Relaxed structures from a DFT study of Sn on S's site in free-standing monolayer 1T-HfS2

They can include metastable forms and reference structures, such as a clean host or a free molecule. Learned potentials proposed many of the starting structures, and made any amorphous part.

A slab (Hf36S71Sn, charge +2), relaxed in rev-vdW-DF2:
108
Lattice="21.7761 0 0 -10.888 18.8586 0 0 0 19" pbc="T T F"
S 19.899 1.012 7.488
S 1.854 1.088 7.621
S 0.054 4.205 7.621
S 17.982 4.276 7.659
S 10.879 16.578 7.658
S 5.491 1.091 7.849
S 16.25 1.089 7.76
S 3.778 4.277 7.759
S -1.85 7.349 7.822
S -7.263 16.725 7.821
S 7.253 16.672 7.759
S 9.08 1.087 7.944
S 12.671 1.087 7.925
S 14.45 4.237 7.933
S 16.279 7.346 7.947
S 1.876 7.354 7.85
S -3.666 10.47 7.927
S 0.003 10.477 7.889
S 3.666 10.464 7.945
S 9.08 13.539 7.932
S -5.468 13.592 7.926
S -1.827 13.613 7.912
S 1.819 13.605 7.909
S 5.462 13.573 7.925
S 12.687 13.568 7.946
S -3.627 16.765 7.887
S -0.01 16.774 7.908
S 3.61 16.752 7.86
S 7.292 4.228 7.985
S 10.882 4.225 8.02
S 5.493 7.345 7.986
S 12.679 7.342 8.049
S 7.286 10.455 8.02
S 10.883 10.452 8.049
S 14.484 10.457 8.003
S 9.087 7.342 8.066
Hf 19.863 3.202 8.742
Hf 10.89 18.744 8.741
Hf 1.983 3.24 8.945
Hf 7.21 18.831 9.002
Hf 16.272 3.167 9.243
Hf 0.004 6.3 9.18
Hf 9.065 15.653 9.242
Hf -7.245 18.855 9.179
Hf -3.644 6.312 9.307
Hf -1.814 9.434 9.316
Hf 1.807 9.439 9.335
Hf -9.058 15.69 9.306
Hf -5.439 15.715 9.315
Hf 1.802 15.708 9.335
Hf 5.419 15.701 9.299
Hf -3.624 18.847 9.333
Hf 3.604 18.844 9.299
Hf 5.505 3.136 9.378
Hf 9.09 3.145 9.447
Hf 12.688 3.138 9.442
Hf 3.654 6.343 9.378
Hf -5.449 9.437 9.418
Hf 5.455 9.443 9.447
Hf -7.254 12.565 9.417
Hf -3.629 12.573 9.372
Hf -0.007 12.573 9.355
Hf 3.619 12.569 9.373
Hf 7.248 12.563 9.441
Hf -1.817 15.709 9.354
Hf -0.008 18.851 9.372
Hf 7.269 6.292 9.495
Hf 10.886 6.289 9.525
Hf 14.503 6.301 9.464
Hf 9.075 9.426 9.525
Hf 12.698 9.427 9.51
Hf 10.894 12.554 9.462
S 18.33 2.08 10.508
S -1.76 5.014 10.523
S -9.241 17.971 10.522
S 9.152 17.975 10.506
S 3.474 2.111 10.611
S 1.751 5.096 10.611
S 5.541 17.866 10.645
S -0.01 8.292 10.725
S -5.527 17.846 10.724
S 7.217 2.064 10.841
S 14.596 2.075 10.772
S 5.388 5.206 10.846
S 16.404 5.171 10.776
S -3.587 8.324 10.796
S 3.582 8.361 10.841
S -1.811 11.496 10.797
S 1.8 11.507 10.805
S -7.287 14.733 10.795
S -3.652 14.686 10.796
S 0 14.668 10.798
S 3.644 14.695 10.787
S 7.281 14.746 10.771
S 10.866 14.764 10.775
S -1.837 17.807 10.805
S 1.845 17.81 10.787
S 10.893 2.065 10.874
S 9.061 5.211 10.939
S 12.733 5.211 10.922
S 7.229 8.384 10.939
S 14.553 8.374 10.915
S -5.43 11.533 10.855
S 5.421 11.544 10.874
S 9.065 11.565 10.921
S 12.714 11.56 10.914
S 10.894 8.385 10.972
Sn 20.803 1.53 11.512

A slab (Hf36S71Sn, charge +1, net moment 1 μB), relaxed in rev-vdW-DF2:
108
Lattice="21.7761 0 0 -10.888 18.8586 0 0 0 19" pbc="T T F"
S 19.901 1.013 7.507
S 1.85 1.091 7.641
S 0.055 4.199 7.641
S 17.987 4.272 7.669
S 10.879 16.584 7.669
S 16.255 1.086 7.761
S 3.771 4.273 7.769
S -1.847 7.348 7.823
S -7.263 16.728 7.823
S 7.253 16.678 7.761
S 5.489 1.088 7.855
S 9.079 1.081 7.933
S 12.673 1.082 7.917
S 14.458 4.231 7.921
S 16.288 7.347 7.937
S 1.872 7.353 7.855
S -3.661 10.471 7.919
S 0.002 10.478 7.888
S 3.661 10.465 7.933
S 9.078 13.548 7.92
S -5.465 13.596 7.919
S -1.825 13.614 7.91
S 1.816 13.606 7.9
S 5.459 13.577 7.917
S 12.692 13.575 7.937
S -3.628 16.764 7.888
S -0.011 16.771 7.9
S 3.61 16.752 7.858
S 7.287 4.222 7.97
S 10.883 4.221 8.001
S 5.485 7.343 7.971
S 9.086 7.341 8.043
S 12.683 7.34 8.022
S 7.282 10.457 8.001
S 10.884 10.456 8.022
S 14.488 10.46 7.987
Hf 19.862 3.201 8.767
Hf 10.889 18.744 8.766
Hf 1.986 3.242 8.974
Hf 7.207 18.829 9.023
Hf 0.001 6.303 9.193
Hf -7.243 18.851 9.193
Hf 16.273 3.164 9.251
Hf -3.646 6.312 9.311
Hf -1.814 9.434 9.319
Hf 1.808 9.441 9.334
Hf -5.44 15.714 9.319
Hf 1.803 15.709 9.334
Hf 5.42 15.701 9.298
Hf 9.062 15.653 9.25
Hf 12.717 15.688 9.31
Hf -3.622 18.847 9.334
Hf 3.604 18.845 9.298
Hf 5.51 3.137 9.379
Hf 9.094 3.144 9.434
Hf 12.689 3.138 9.427
Hf 3.657 6.346 9.379
Hf 14.503 6.3 9.446
Hf 5.456 9.446 9.434
Hf 16.326 9.436 9.407
Hf -3.629 12.572 9.369
Hf -0.006 12.574 9.354
Hf 3.619 12.571 9.367
Hf 7.247 12.563 9.427
Hf 10.893 12.552 9.446
Hf 14.52 12.564 9.407
Hf -1.816 15.709 9.354
Hf -0.007 18.85 9.367
Hf 7.271 6.293 9.476
Hf 10.886 6.289 9.499
Hf 9.075 9.426 9.499
Hf 12.697 9.426 9.487
S 18.324 2.079 10.531
S -1.764 5.026 10.537
S -9.233 17.961 10.536
S 9.148 17.972 10.53
S 3.483 2.109 10.629
S 1.753 5.104 10.629
S -0.01 8.299 10.736
S -5.521 17.843 10.736
S 5.53 17.861 10.654
S 7.222 2.064 10.839
S 14.585 2.074 10.773
S 5.396 5.21 10.841
S 16.395 5.176 10.779
S -3.595 8.328 10.797
S 3.585 8.365 10.839
S -5.433 11.531 10.847
S -1.812 11.498 10.801
S 1.801 11.509 10.803
S -7.288 14.724 10.797
S -3.651 14.683 10.801
S -0.001 14.667 10.799
S 3.642 14.692 10.79
S 7.274 14.737 10.772
S 10.865 14.754 10.779
S -1.835 17.806 10.803
S 1.842 17.809 10.79
S 10.892 2.066 10.869
S 9.063 5.214 10.925
S 12.729 5.213 10.903
S 7.233 8.385 10.925
S 10.891 8.383 10.948
S 14.548 8.373 10.902
S 5.421 11.543 10.868
S 9.064 11.56 10.903
S 12.711 11.555 10.902
Sn 20.819 1.54 11.493

A slab (Hf36S71Sn), relaxed in rev-vdW-DF2:
108
Lattice="21.7761 0 0 -10.888 18.8586 0 0 0 19" pbc="T T F"
S 19.901 1.013 7.517
S 1.848 1.089 7.645
S 0.053 4.198 7.644
S 17.992 4.269 7.67
S 10.879 16.59 7.672
S 16.257 1.081 7.756
S 3.767 4.27 7.765
S -1.846 7.345 7.821
S -7.264 16.73 7.823
S 7.25 16.681 7.756
S 5.487 1.085 7.856
S 9.078 1.076 7.923
S 12.675 1.077 7.911
S 14.461 4.227 7.903
S 16.297 7.347 7.928
S 1.869 7.353 7.854
S -3.657 10.471 7.912
S 0 10.478 7.885
S 3.657 10.467 7.922
S -5.463 13.6 7.913
S -1.824 13.615 7.909
S 1.815 13.608 7.895
S 5.456 13.581 7.912
S 9.077 13.554 7.905
S 12.696 13.584 7.931
S -3.629 16.763 7.887
S -0.011 16.77 7.896
S 3.61 16.752 7.857
S 7.285 4.218 7.953
S 10.883 4.217 7.982
S 5.482 7.343 7.952
S 9.085 7.341 8.02
S 12.686 7.34 7.997
S 7.28 10.46 7.982
S 10.885 10.461 7.998
S 14.492 10.463 7.972
Hf 19.862 3.197 8.779
Hf 10.885 18.745 8.779
Hf 1.987 3.242 8.982
Hf 7.205 18.828 9.037
Hf 16.272 3.162 9.247
Hf -0.001 6.303 9.198
Hf 9.06 15.655 9.249
Hf -7.244 18.849 9.2
Hf 18.13 6.309 9.313
Hf -1.814 9.432 9.319
Hf 1.809 9.442 9.33
Hf -5.441 15.714 9.322
Hf 1.804 15.71 9.335
Hf 5.422 15.702 9.298
Hf 12.714 15.69 9.316
Hf -3.622 18.847 9.332
Hf 3.606 18.846 9.297
Hf 5.514 3.138 9.372
Hf 9.097 3.144 9.421
Hf 12.691 3.137 9.412
Hf 3.66 6.35 9.371
Hf 14.503 6.299 9.428
Hf 16.326 9.435 9.398
Hf 5.456 9.45 9.42
Hf -3.629 12.572 9.365
Hf -0.005 12.575 9.352
Hf 3.619 12.572 9.363
Hf 7.248 12.565 9.413
Hf 10.892 12.554 9.431
Hf 14.52 12.564 9.399
Hf -1.815 15.71 9.353
Hf -0.005 18.85 9.364
Hf 7.273 6.294 9.457
Hf 10.887 6.289 9.475
Hf 9.076 9.427 9.475
Hf 12.697 9.426 9.465
S 18.315 2.079 10.541
S -1.763 5.024 10.545
S -9.234 17.964 10.546
S 9.144 17.966 10.541
S 3.487 2.111 10.635
S 1.757 5.108 10.633
S -0.01 8.3 10.74
S -5.519 17.843 10.742
S 5.525 17.858 10.661
S 7.225 2.067 10.836
S 14.58 2.076 10.77
S 5.401 5.215 10.83
S 16.388 5.176 10.777
S -3.601 8.328 10.797
S 3.587 8.366 10.834
S -5.434 11.529 10.839
S -1.814 11.498 10.802
S 1.801 11.508 10.8
S -7.291 14.718 10.799
S -3.652 14.681 10.803
S -0.003 14.665 10.801
S 3.642 14.69 10.793
S 7.273 14.731 10.771
S 10.862 14.748 10.779
S -1.835 17.807 10.802
S 1.841 17.811 10.793
S 10.893 2.069 10.863
S 9.066 5.218 10.909
S 12.726 5.216 10.884
S 7.236 8.386 10.909
S 10.89 8.382 10.927
S 14.544 8.371 10.889
S 5.423 11.542 10.862
S 9.065 11.556 10.885
S 12.707 11.552 10.89
Sn 20.819 1.545 11.483

A slab (Hf36S71Sn, charge -1, net moment 1 μB), relaxed in rev-vdW-DF2:
108
Lattice="21.7761 0 0 -10.888 18.8586 0 0 0 19" pbc="T T F"
S 19.91 1.02 7.532
S 1.855 1.095 7.653
S 0.06 4.204 7.655
S 18.003 4.274 7.673
S 10.887 16.6 7.673
S 16.27 1.084 7.763
S 3.773 4.275 7.761
S -1.834 7.355 7.823
S -7.25 16.737 7.824
S 7.257 16.694 7.765
S 5.499 1.089 7.855
S 9.091 1.08 7.924
S 12.686 1.081 7.915
S 7.295 4.223 7.947
S 14.473 4.23 7.903
S 1.875 7.363 7.856
S 5.49 7.351 7.945
S 16.309 7.354 7.925
S -3.644 10.481 7.916
S 0.01 10.487 7.889
S 3.664 10.477 7.924
S -5.449 13.608 7.915
S -1.812 13.624 7.916
S 1.825 13.617 7.903
S 5.463 13.591 7.913
S 9.085 13.565 7.899
S 12.708 13.592 7.923
S -3.616 16.769 7.89
S 0.001 16.776 7.905
S 3.619 16.76 7.863
S 10.894 4.223 7.974
S 9.095 7.347 8.011
S 12.698 7.345 7.989
S 7.288 10.468 7.973
S 10.895 10.468 7.989
S 14.504 10.47 7.964
Hf 19.868 3.206 8.794
Hf 10.896 18.748 8.795
Hf 1.999 3.251 8.991
Hf 7.216 18.836 9.058
Hf 0.009 6.311 9.206
Hf -7.233 18.856 9.203
Hf 16.281 3.167 9.254
Hf -3.637 6.316 9.316
Hf -1.804 9.439 9.328
Hf 1.82 9.449 9.337
Hf -9.051 15.694 9.314
Hf -5.431 15.722 9.329
Hf 1.817 15.718 9.349
Hf 5.435 15.711 9.307
Hf 9.067 15.661 9.252
Hf -3.61 18.855 9.338
Hf 3.619 18.855 9.308
Hf 10.895 0 9.372
Hf 5.526 3.145 9.368
Hf 12.7 3.145 9.412
Hf 9.108 3.152 9.419
Hf 14.513 6.305 9.426
Hf 3.671 6.358 9.368
Hf -5.441 9.441 9.398
Hf 5.467 9.457 9.418
Hf -7.247 12.569 9.397
Hf -3.619 12.58 9.373
Hf 0.007 12.582 9.363
Hf 3.631 12.58 9.37
Hf 7.258 12.571 9.41
Hf 10.901 12.562 9.423
Hf -1.804 15.718 9.364
Hf 7.283 6.302 9.45
Hf 10.898 6.297 9.469
Hf 9.086 9.434 9.467
Hf 12.707 9.433 9.459
S 3.501 2.118 10.64
S 18.324 2.089 10.56
S -1.754 5.036 10.555
S 1.77 5.116 10.642
S -9.218 17.966 10.554
S 9.156 17.971 10.561
S 0.001 8.308 10.749
S 5.533 17.863 10.677
S 7.235 2.078 10.841
S 14.588 2.087 10.782
S 5.415 5.223 10.828
S 16.395 5.187 10.783
S -3.594 8.336 10.806
S 3.601 8.371 10.84
S -5.427 11.536 10.843
S -1.804 11.505 10.814
S 1.814 11.515 10.811
S -7.282 14.723 10.806
S -3.642 14.688 10.813
S 0.007 14.673 10.818
S 3.654 14.696 10.804
S 7.285 14.735 10.78
S 10.875 14.749 10.779
S -1.824 17.816 10.813
S 1.85 17.82 10.807
S -5.509 17.85 10.75
S 10.903 2.08 10.867
S 9.076 5.227 10.908
S 12.735 5.225 10.884
S 7.249 8.392 10.905
S 10.9 8.39 10.926
S 14.552 8.379 10.888
S 5.437 11.547 10.867
S 9.077 11.562 10.882
S 12.716 11.558 10.888
Sn 20.841 1.559 11.468

A slab (Hf36S71Sn, charge -2), relaxed in rev-vdW-DF2:
108
Lattice="21.7761 0 0 -10.888 18.8586 0 0 0 19" pbc="T T F"
S 9.068 1.034 7.736
S 12.705 1.034 7.733
S 16.337 1.032 7.75
S 7.25 4.173 7.718
S 10.887 4.183 7.715
S 14.526 4.174 7.716
S -1.799 7.338 7.748
S 1.798 7.337 7.748
S 5.425 7.334 7.714
S 9.068 7.33 7.693
S 12.708 7.331 7.694
S 16.351 7.335 7.715
S -3.615 10.483 7.731
S -0.001 10.478 7.747
S 3.614 10.482 7.727
S 7.253 10.481 7.708
S 10.888 10.484 7.692
S 14.524 10.482 7.711
S -5.433 13.633 7.732
S -1.813 13.624 7.742
S 1.811 13.624 7.739
S 5.433 13.632 7.727
S 9.063 13.638 7.712
S 12.713 13.638 7.714
S -0.001 16.762 7.744
S 3.628 16.765 7.749
S 7.247 16.778 7.748
S 1.828 1.041 7.823
S 5.439 1.032 7.754
S 19.95 1.042 7.822
S 0 4.205 7.821
S 3.594 4.17 7.764
S 18.183 4.17 7.762
S -7.247 16.777 7.752
S -3.63 16.765 7.753
S 10.889 16.806 7.762
Hf 7.238 6.275 9.139
Hf 10.887 6.281 9.14
Hf 14.537 6.276 9.138
Hf 9.067 9.433 9.137
Hf 12.707 9.434 9.139
Hf 10.888 12.596 9.136
Hf 3.612 0.01 9.247
Hf 7.244 0.011 9.21
Hf 10.888 0.009 9.195
Hf 14.532 0.012 9.205
Hf 18.163 0.011 9.245
Hf 5.383 3.135 9.188
Hf 9.05 3.142 9.166
Hf 12.723 3.143 9.165
Hf 16.391 3.136 9.185
Hf -3.592 6.239 9.184
Hf 3.592 6.239 9.184
Hf 0 6.267 9.243
Hf -5.432 9.412 9.161
Hf -1.817 9.413 9.203
Hf 1.816 9.412 9.201
Hf 5.432 9.412 9.158
Hf -7.269 12.593 9.161
Hf -3.636 12.57 9.192
Hf 0 12.567 9.191
Hf 3.636 12.57 9.187
Hf 7.268 12.593 9.158
Hf -5.46 15.723 9.207
Hf -1.819 15.719 9.195
Hf 1.82 15.72 9.193
Hf 5.461 15.724 9.202
Hf -9.096 15.772 9.185
Hf 9.096 15.773 9.182
Hf 0 0.052 9.316
Hf -1.77 3.118 9.316
Hf 1.769 3.118 9.317
S 7.276 2.107 10.639
S 10.888 2.106 10.618
S 14.5 2.107 10.635
S 5.455 5.248 10.626
S 16.321 5.246 10.625
S 9.072 5.251 10.599
S 12.703 5.25 10.598
S -3.647 8.393 10.633
S 3.647 8.394 10.631
S 7.266 8.379 10.596
S 10.887 8.383 10.587
S 14.509 8.377 10.597
S -5.453 11.521 10.614
S -1.818 11.532 10.642
S 1.819 11.533 10.639
S 5.452 11.521 10.61
S 9.081 11.521 10.594
S 12.693 11.521 10.596
S -7.26 14.647 10.635
S 7.258 14.648 10.631
S -3.626 14.661 10.645
S 0 14.667 10.642
S 3.626 14.661 10.64
S 10.887 14.655 10.624
S -1.807 17.81 10.647
S 1.807 17.81 10.644
S 3.694 2.073 10.708
S 18.081 2.073 10.705
S -1.827 5.308 10.704
S 1.826 5.309 10.704
S 0 8.416 10.664
S -9.022 17.766 10.706
S -5.417 17.794 10.671
S 5.415 17.794 10.666
S 9.02 17.766 10.704
Sn 0 2.096 11.308
